Relaxed surfaces of Pd2GaSn3 (R-3m)

Miller indices refer to the conventional cell with roughly a = 4.5 Å, c = 44.8 Å. A slab's termination, or an adsorbate's site, needn't be the most stable one. Unless it was free, the lattice is the bulk crystal's, which may come from another functional.

A (0001) slab (2 Ga, 4 Pd and 6 Sn atoms), relaxed in RPBE with the first 6 atoms held:
12
Lattice="4.5641 0 0 -2.282 3.9526 0 0 0 27.554" pbc="T T F"
Sn 0 0 5.94
Pd 0 2.635 6.997
Sn 2.282 1.318 7.85
Sn 0 2.635 9.813
Pd 2.282 1.318 10.825
Sn 0 0 11.797
Ga 2.282 1.318 13.655
Pd 0 0 14.502
Ga 0 2.635 15.284
Sn 0 0 17.213
Pd 0 2.635 18.001
Sn 2.282 1.318 19.073

A (0001) slab (2 Ga, 4 Pd and 6 Sn atoms), relaxed in RPBE with the first 6 atoms held:
12
Lattice="4.5641 0 0 -2.282 3.9526 0 0 0 27.554" pbc="T T F"
Sn 2.282 1.318 5.988
Pd 0 2.635 7.056
Sn 0 0 7.847
Ga 0 2.635 9.767
Pd 0 0 10.566
Ga 2.282 1.318 11.364
Sn 0 0 13.26
Pd 2.282 1.318 14.312
Sn 0 2.635 15.225
Sn 2.282 1.318 17.226
Pd 0 2.635 18.056
Sn 0 0 19.127

A (0001) slab with C added as an adsorbate (1 C, 6 Ga, 12 Pd and 18 Sn atoms), relaxed in RPBE with the first 18 atoms held:
37
Lattice="0 7.9052 0 -6.8461 3.9526 0 0 0 27.554" pbc="T T F"
Sn -2.282 1.318 5.988
Sn -4.564 5.27 5.988
Sn 0 5.27 5.988
Pd -4.564 2.635 7.056
Pd 0 2.635 7.056
Pd -2.282 6.588 7.056
Sn 0 0 7.847
Sn -2.282 3.953 7.847
Sn -4.564 7.905 7.847
Ga -4.564 2.635 9.767
Ga 0 2.635 9.767
Ga -2.282 6.588 9.767
Pd 0 0 10.566
Pd -2.282 3.953 10.566
Pd -4.564 7.905 10.566
Ga -2.282 1.318 11.364
Ga -4.564 5.27 11.364
Ga 0 5.27 11.364
Sn 0 0.002 13.265
Sn -2.28 3.951 13.265
Sn -4.566 7.904 13.265
Pd -4.521 5.245 14.276
Pd 0 5.319 14.276
Pd -2.325 9.198 14.276
Sn 0 2.635 14.974
Sn -4.564 2.635 15.315
Sn -2.282 6.588 15.315
Sn -4.5 5.233 17.279
Sn 0 5.344 17.279
Sn -2.346 9.186 17.279
Pd 0 2.635 17.57
Pd -4.564 2.635 18.263
Pd -2.282 6.588 18.263
Sn 0 0.336 19.434
Sn -1.991 3.785 19.434
Sn -4.855 7.737 19.434
C 0 2.635 19.71

A (0001) slab with C added as an adsorbate (1 C, 6 Ga, 12 Pd and 18 Sn atoms), relaxed in RPBE with the first 18 atoms held:
37
Lattice="0 7.9052 0 -6.8461 3.9526 0 0 0 27.554" pbc="T T F"
Sn -2.282 1.318 5.988
Sn -4.564 5.27 5.988
Sn 0 5.27 5.988
Pd -4.564 2.635 7.056
Pd 0 2.635 7.056
Pd -2.282 6.588 7.056
Sn 0 0 7.847
Sn -2.282 3.953 7.847
Sn -4.564 7.905 7.847
Ga -4.564 2.635 9.767
Ga 0 2.635 9.767
Ga -2.282 6.588 9.767
Pd 0 0 10.566
Pd -2.282 3.953 10.566
Pd -4.564 7.905 10.566
Ga -2.282 1.318 11.364
Ga -4.564 5.27 11.364
Ga 0 5.27 11.364
Sn -6.839 3.981 13.253
Sn -2.291 3.967 13.251
Sn -4.57 7.919 13.263
Pd -4.581 5.293 14.193
Pd -2.273 9.208 14.326
Pd -6.819 9.3 14.314
Sn -0.078 2.753 15.21
Sn -2.263 6.589 15.255
Sn -4.515 10.474 15.295
Sn -4.742 5.222 16.964
Sn -2.119 8.982 17.382
Sn -6.763 9.384 17.423
Pd -6.798 6.616 18.02
Pd -4.343 2.677 18.119
Pd -2.481 6.259 18.063
C -3.742 4.782 19.075
Sn -4.518 7.871 19.19
Sn -1.972 3.676 19.677
Sn -5.831 4.537 19.831

A (0001) slab with C added as an adsorbate (1 C, 6 Ga, 12 Pd and 18 Sn atoms), relaxed in RPBE with the first 18 atoms held:
37
Lattice="0 7.9052 0 -6.8461 3.9526 0 0 0 27.554" pbc="T T F"
Sn -2.282 1.318 5.988
Sn -4.564 5.27 5.988
Sn 0 5.27 5.988
Pd -4.564 2.635 7.056
Pd 0 2.635 7.056
Pd -2.282 6.588 7.056
Sn 0 0 7.847
Sn -2.282 3.953 7.847
Sn -4.564 7.905 7.847
Ga -4.564 2.635 9.767
Ga 0 2.635 9.767
Ga -2.282 6.588 9.767
Pd 0 0 10.566
Pd -2.282 3.953 10.566
Pd -4.564 7.905 10.566
Ga -2.282 1.318 11.364
Ga -4.564 5.27 11.364
Ga 0 5.27 11.364
Sn -0.06 0.034 13.28
Sn -2.306 3.927 13.253
Sn -4.554 7.939 13.253
Pd -4.578 5.291 14.22
Pd -0.025 5.272 14.22
Pd -2.315 1.336 14.422
Sn -4.627 2.672 15.17
Sn -6.831 6.62 15.238
Sn -2.302 6.558 15.238
Sn -4.594 5.331 17.197
Sn -0.068 5.265 17.197
Sn -2.238 1.292 17.329
Pd -4.729 2.73 17.919
Pd -2.328 6.522 18.11
Pd -6.812 6.661 18.11
Sn -0.059 0.034 19.208
C -3.408 1.968 19.281
Sn -2.181 3.786 19.573
Sn -4.369 7.9 19.573

A (0001) slab (6 Ga, 12 Pd and 18 Sn atoms), relaxed in RPBE with the first 18 atoms held:
36
Lattice="0 7.9052 0 -6.8461 3.9526 0 0 0 27.554" pbc="T T F"
Sn -2.282 1.318 5.988
Sn -4.564 5.27 5.988
Sn 0 5.27 5.988
Pd -4.564 2.635 7.056
Pd 0 2.635 7.056
Pd -2.282 6.588 7.056
Sn 0 0 7.847
Sn -2.282 3.953 7.847
Sn -4.564 7.905 7.847
Ga -4.564 2.635 9.767
Ga 0 2.635 9.767
Ga -2.282 6.588 9.767
Pd 0 0 10.566
Pd -2.282 3.953 10.566
Pd -4.564 7.905 10.566
Ga -2.282 1.318 11.364
Ga -4.564 5.27 11.364
Ga 0 5.27 11.364
Sn -0.008 0.03 13.266
Sn -2.29 3.982 13.267
Sn -4.572 7.935 13.266
Pd -2.29 1.35 14.331
Pd -4.574 5.302 14.33
Pd -0.008 5.303 14.331
Sn -4.573 2.669 15.213
Sn -0.01 2.669 15.213
Sn -2.293 6.62 15.212
Sn -2.301 1.36 17.225
Sn -4.583 5.311 17.226
Sn -0.018 5.312 17.225
Pd -4.584 2.678 18.041
Pd -0.02 2.678 18.04
Pd -2.304 6.63 18.038
Sn -0.02 0.041 19.118
Sn -2.3 3.994 19.121
Sn -4.583 7.947 19.121

A (0001) slab with CH3 added as an adsorbate (1 C, 6 Ga, 3 H, 12 Pd and 18 Sn atoms), relaxed in RPBE with the first 18 atoms held:
40
Lattice="0 7.9052 0 -6.8461 3.9526 0 0 0 27.554" pbc="T T F"
Sn 0 0 5.94
Sn -2.282 3.953 5.94
Sn -4.564 7.905 5.94
Pd -4.564 2.635 6.997
Pd 0 2.635 6.997
Pd -2.282 6.588 6.997
Sn -2.282 1.318 7.85
Sn -4.564 5.27 7.85
Sn 0 5.27 7.85
Sn -4.564 2.635 9.813
Sn 0 2.635 9.813
Sn -2.282 6.588 9.813
Pd -2.282 1.318 10.825
Pd -4.564 5.27 10.825
Pd 0 5.27 10.825
Sn 0 0 11.797
Sn -2.282 3.953 11.797
Sn -4.564 7.905 11.797
Ga -2.282 1.318 13.706
Ga -4.564 5.27 13.657
Ga 0 5.27 13.706
Pd -6.845 3.953 14.502
Pd -2.283 3.953 14.502
Pd -4.564 7.904 14.502
Ga -4.564 2.656 15.172
Ga -6.828 6.577 15.172
Ga -2.3 6.577 15.172
Sn -2.252 3.936 17.208
Sn -4.564 7.939 17.208
Sn -0.03 7.888 17.208
Pd -4.564 2.651 17.965
Pd -6.833 6.579 17.965
Pd -2.296 6.58 17.965
Sn -4.564 5.27 18.907
Sn -2.282 1.318 19.078
Sn 0 5.27 19.076
C -4.564 5.27 21.125
H -5.411 4.666 21.473
H -3.617 4.839 21.473
H -4.664 6.306 21.473

A (0001) slab with CH3 added as an adsorbate (1 C, 6 Ga, 3 H, 12 Pd and 18 Sn atoms), relaxed in RPBE with the first 18 atoms held:
40
Lattice="0 7.9052 0 -6.8461 3.9526 0 0 0 27.554" pbc="T T F"
Sn -2.282 1.318 5.988
Sn -4.564 5.27 5.988
Sn 0 5.27 5.988
Pd -4.564 2.635 7.056
Pd 0 2.635 7.056
Pd -2.282 6.588 7.056
Sn 0 0 7.847
Sn -2.282 3.953 7.847
Sn -4.564 7.905 7.847
Ga -4.564 2.635 9.767
Ga 0 2.635 9.767
Ga -2.282 6.588 9.767
Pd 0 0 10.566
Pd -2.282 3.953 10.566
Pd -4.564 7.905 10.566
Ga -2.282 1.318 11.364
Ga -4.564 5.27 11.364
Ga 0 5.27 11.364
Sn 0 0 13.263
Sn -2.282 3.953 13.268
Sn -4.564 7.905 13.268
Pd -2.286 1.32 14.296
Pd -4.56 5.272 14.296
Pd 0 5.265 14.296
Sn -4.578 2.643 15.199
Sn 0 2.619 15.199
Sn -2.268 6.596 15.199
Sn -2.298 1.327 17.21
Sn -4.548 5.279 17.21
Sn 0 5.252 17.21
Pd -4.571 2.64 18.025
Pd 0 2.627 18.025
Pd -2.275 6.591 18.025
Sn 0 0 19.065
Sn -2.282 3.953 19.124
Sn -4.564 7.905 19.121
C 0 0 21.29
H -5.989 4.54 21.642
H -0.937 8.354 21.642
H -6.766 10.822 21.642
